Relaxed structures: Pm-3m YZn(100) on Im-3m W(110)

5 cells of YZn(100) on 9 of W(110), with [02-1] along [1-12]; the film is strained by +3.3% and −2.6% in the plane and −0.2% along its normal. The learned potential PET-MAD placed the film on the substrate, for up to three pairs of terminations. DFT then relaxed up to 6 Å on each side of the interface, with the rest of the substrate held and the rest of the film rigid, and the same atoms of each slab alone.

The interface (54 W, 20 Y and 20 Zn atoms), relaxed in r2SCAN+rVV10:
94
Lattice="0 7.7376 0 -8.2069 0 0 0 0 38.4" pbc="T T F"
W -7.294 1.292 6.684
W -4.559 1.292 6.684
W -1.823 1.292 6.684
W -8.206 3.872 6.684
W -5.47 3.872 6.684
W -2.735 3.872 6.684
W -6.382 6.451 6.684
W -3.647 6.451 6.684
W -0.911 6.451 6.684
W -8.206 0.001 8.835
W -5.47 0.001 8.835
W -2.734 0.001 8.835
W -6.382 2.58 8.835
W -3.646 2.58 8.835
W -0.911 2.58 8.835
W -7.294 5.16 8.835
W -4.558 5.16 8.835
W -1.823 5.16 8.835
W -7.295 1.29 11.063
W -4.559 1.29 11.063
W -1.824 1.29 11.063
W -5.471 3.869 11.063
W -2.736 3.869 11.063
W 0 3.869 11.063
W -6.383 6.448 11.063
W -3.647 6.448 11.063
W -0.912 6.448 11.063
W -8.203 0 13.293
W -5.472 0.001 13.301
W -2.738 0.002 13.294
W -6.382 2.579 13.294
W -3.649 2.579 13.294
W -0.912 2.579 13.296
W -7.293 5.157 13.293
W -4.558 5.157 13.301
W -1.828 5.159 13.293
W -7.297 1.285 15.536
W -4.563 1.29 15.534
W -1.819 1.302 15.52
W -5.465 3.87 15.533
W -2.734 3.873 15.537
W -0.006 3.857 15.518
W -6.37 6.44 15.541
W -0.913 6.449 15.507
W -3.661 6.458 15.542
W -2.696 0.049 17.704
W -6.42 2.575 17.72
W -3.61 2.589 17.727
W -7.338 5.108 17.696
W -1.807 5.22 17.693
W -0.019 7.675 17.69
W -5.449 0.048 17.801
W -0.91 2.576 17.818
W -4.58 5.111 17.799
Zn -7.528 1.129 19.749
Zn -6.339 6.186 19.742
Zn -2.455 4 19.751
Zn -3.689 6.704 19.759
Zn -5.021 2.495 19.91
Y -0.906 6.436 20.722
Y -2.306 1.487 20.77
Y -7.717 3.644 20.755
Y -5.641 0.325 21.616
Y -4.411 4.739 21.557
Zn -1.741 4.176 22.845
Zn -0.103 0.939 22.865
Zn -6.922 5.707 22.903
Zn -3.104 7.092 22.867
Zn -5.034 2.555 23.165
Y -5.848 0.228 24.751
Y -2.565 1.775 24.751
Y -7.489 3.323 24.751
Y -4.207 4.87 24.751
Y -0.924 6.418 24.751
Zn -0.103 1.001 26.524
Zn -5.027 2.549 26.524
Zn -1.745 4.096 26.524
Zn -6.669 5.644 26.524
Zn -3.386 7.191 26.524
Y -5.846 0.225 28.279
Y -2.563 1.772 28.279
Y -7.488 3.32 28.279
Y -4.205 4.867 28.279
Y -0.922 6.415 28.279
Zn -0.102 0.999 30.113
Zn -5.026 2.547 30.113
Zn -1.743 4.094 30.113
Zn -6.667 5.642 30.113
Zn -3.385 7.189 30.113
Y -5.847 0.221 31.742
Y -2.564 1.769 31.742
Y -7.489 3.316 31.742
Y -4.206 4.864 31.742
Y -0.923 6.411 31.742

The strained slab of Pm-3m YZn(100) alone (20 Y and 20 Zn atoms), relaxed in r2SCAN+rVV10:
40
Lattice="0 7.7376 0 -8.2069 0 0 0 0 25.6" pbc="T T F"
Zn -0.108 1.023 6.699
Zn -5.039 2.546 6.696
Zn -1.721 4.091 6.696
Zn -6.679 5.639 6.695
Zn -3.389 7.212 6.691
Y -4.203 4.877 8.345
Y -5.852 0.228 8.353
Y -2.571 1.783 8.358
Y -7.486 3.329 8.363
Y -0.929 6.426 8.351
Zn -0.103 1.006 10.147
Zn -5.027 2.556 10.145
Zn -1.747 4.105 10.146
Zn -6.665 5.65 10.147
Zn -3.387 7.195 10.145
Y -5.848 0.234 11.883
Y -2.565 1.781 11.883
Y -7.489 3.329 11.883
Y -4.207 4.876 11.883
Y -0.924 6.424 11.883
Zn -0.103 1.007 13.657
Zn -5.027 2.555 13.657
Zn -1.744 4.102 13.657
Zn -6.669 5.65 13.657
Zn -3.386 7.197 13.657
Y -5.846 0.231 15.411
Y -2.563 1.778 15.411
Y -7.488 3.326 15.411
Y -4.205 4.873 15.411
Y -0.922 6.421 15.411
Zn -0.102 1.005 17.245
Zn -5.026 2.553 17.245
Zn -1.743 4.1 17.245
Zn -6.667 5.648 17.245
Zn -3.385 7.195 17.245
Y -5.847 0.227 18.874
Y -2.564 1.775 18.874
Y -7.488 3.322 18.874
Y -4.206 4.87 18.874
Y -0.923 6.417 18.874

The interface (54 W, 20 Y and 20 Zn atoms), relaxed in r2SCAN+rVV10:
94
Lattice="0 7.7376 0 -8.2069 0 0 0 0 40.32" pbc="T T F"
W -7.294 1.292 7.202
W -4.559 1.292 7.202
W -1.823 1.292 7.202
W -8.206 3.872 7.202
W -5.47 3.872 7.202
W -2.735 3.872 7.202
W -6.382 6.451 7.202
W -3.647 6.451 7.202
W -0.911 6.451 7.202
W -8.206 0.001 9.354
W -5.47 0.001 9.354
W -2.734 0.001 9.354
W -6.382 2.58 9.354
W -3.646 2.58 9.354
W -0.911 2.58 9.354
W -7.294 5.16 9.354
W -4.558 5.16 9.354
W -1.823 5.16 9.354
W -7.295 1.29 11.581
W -4.559 1.29 11.581
W -1.824 1.29 11.581
W -5.471 3.869 11.581
W -2.736 3.869 11.581
W 0 3.869 11.581
W -6.383 6.448 11.581
W -3.647 6.448 11.581
W -0.912 6.448 11.581
W -5.468 0.003 13.814
W -0.001 0 13.804
W -6.378 2.58 13.812
W -3.648 2.578 13.817
W -0.916 2.578 13.81
W -7.291 5.158 13.808
W -4.559 5.161 13.817
W -1.829 5.155 13.813
W -2.738 7.734 13.815
W -7.287 1.29 16.028
W -0.002 3.868 16.027
W -6.37 6.445 16.046
W -0.922 6.447 16.033
W -4.539 1.283 16.066
W -1.84 1.294 16.052
W -5.45 3.863 16.059
W -2.762 3.874 16.059
W -3.658 6.451 16.068
W -0.002 0.017 18.224
W -6.406 2.511 18.165
W -0.912 2.647 18.181
W -7.293 5.1 18.209
W -1.795 5.209 18.175
W -5.505 7.72 18.248
W -2.706 0.008 18.305
W -3.636 2.583 18.391
W -4.582 5.155 18.37
Y -1.032 1.546 20.856
Y -5.859 3.343 20.858
Y -2.6 4.651 20.894
Y -7.481 6.369 20.885
Y -4.25 0.158 20.963
Zn -6.7 0.936 22.741
Zn -3.461 2.465 22.714
Zn -0.137 3.971 22.731
Zn -4.998 5.515 22.714
Zn -1.816 7.046 22.729
Y -4.249 0.116 24.43
Y -0.978 1.658 24.413
Y -5.883 3.223 24.432
Y -2.591 4.756 24.437
Y -7.515 6.309 24.407
Zn -6.705 0.891 26.151
Zn -3.423 2.439 26.151
Zn -0.14 3.986 26.151
Zn -5.064 5.534 26.151
Zn -1.781 7.081 26.151
Y -4.243 0.118 27.925
Y -0.961 1.665 27.925
Y -5.885 3.213 27.925
Y -2.602 4.76 27.925
Y -7.526 6.308 27.925
Zn -6.701 0.891 29.683
Zn -3.418 2.438 29.683
Zn -0.135 3.986 29.683
Zn -5.059 5.534 29.683
Zn -1.777 7.081 29.683
Y -4.243 0.113 31.473
Y -0.96 1.66 31.473
Y -5.885 3.208 31.473
Y -2.602 4.755 31.473
Y -7.526 6.303 31.473
Zn -6.702 0.888 33.069
Zn -3.42 2.436 33.069
Zn -0.137 3.983 33.069
Zn -5.061 5.531 33.069
Zn -1.778 7.078 33.069

The strained slab of Pm-3m YZn(100) alone (20 Y and 20 Zn atoms), relaxed in r2SCAN+rVV10:
40
Lattice="0 7.7376 0 -8.2069 0 0 0 0 25.6" pbc="T T F"
Y -4.246 0.115 6.802
Y -0.963 1.661 6.8
Y -5.886 3.209 6.802
Y -2.603 4.758 6.801
Y -7.526 6.305 6.802
Zn -6.708 0.89 8.389
Zn -3.424 2.437 8.387
Zn -0.142 3.982 8.384
Zn -5.064 5.53 8.387
Zn -1.783 7.078 8.388
Y -4.246 0.115 10.207
Y -0.962 1.663 10.207
Y -5.886 3.21 10.208
Y -2.604 4.757 10.208
Y -7.529 6.304 10.207
Zn -6.708 0.889 11.956
Zn -3.425 2.437 11.956
Zn -0.142 3.984 11.956
Zn -5.067 5.532 11.956
Zn -1.784 7.079 11.956
Y -4.246 0.115 13.729
Y -0.963 1.663 13.729
Y -5.887 3.21 13.729
Y -2.604 4.758 13.729
Y -7.529 6.305 13.729
Zn -6.704 0.889 15.487
Zn -3.421 2.436 15.487
Zn -0.138 3.984 15.487
Zn -5.062 5.531 15.487
Zn -1.779 7.079 15.487
Y -4.246 0.111 17.277
Y -0.963 1.658 17.277
Y -5.887 3.205 17.277
Y -2.604 4.753 17.277
Y -7.529 6.301 17.277
Zn -6.705 0.886 18.873
Zn -3.422 2.433 18.873
Zn -0.14 3.981 18.873
Zn -5.064 5.529 18.873
Zn -1.781 7.076 18.873
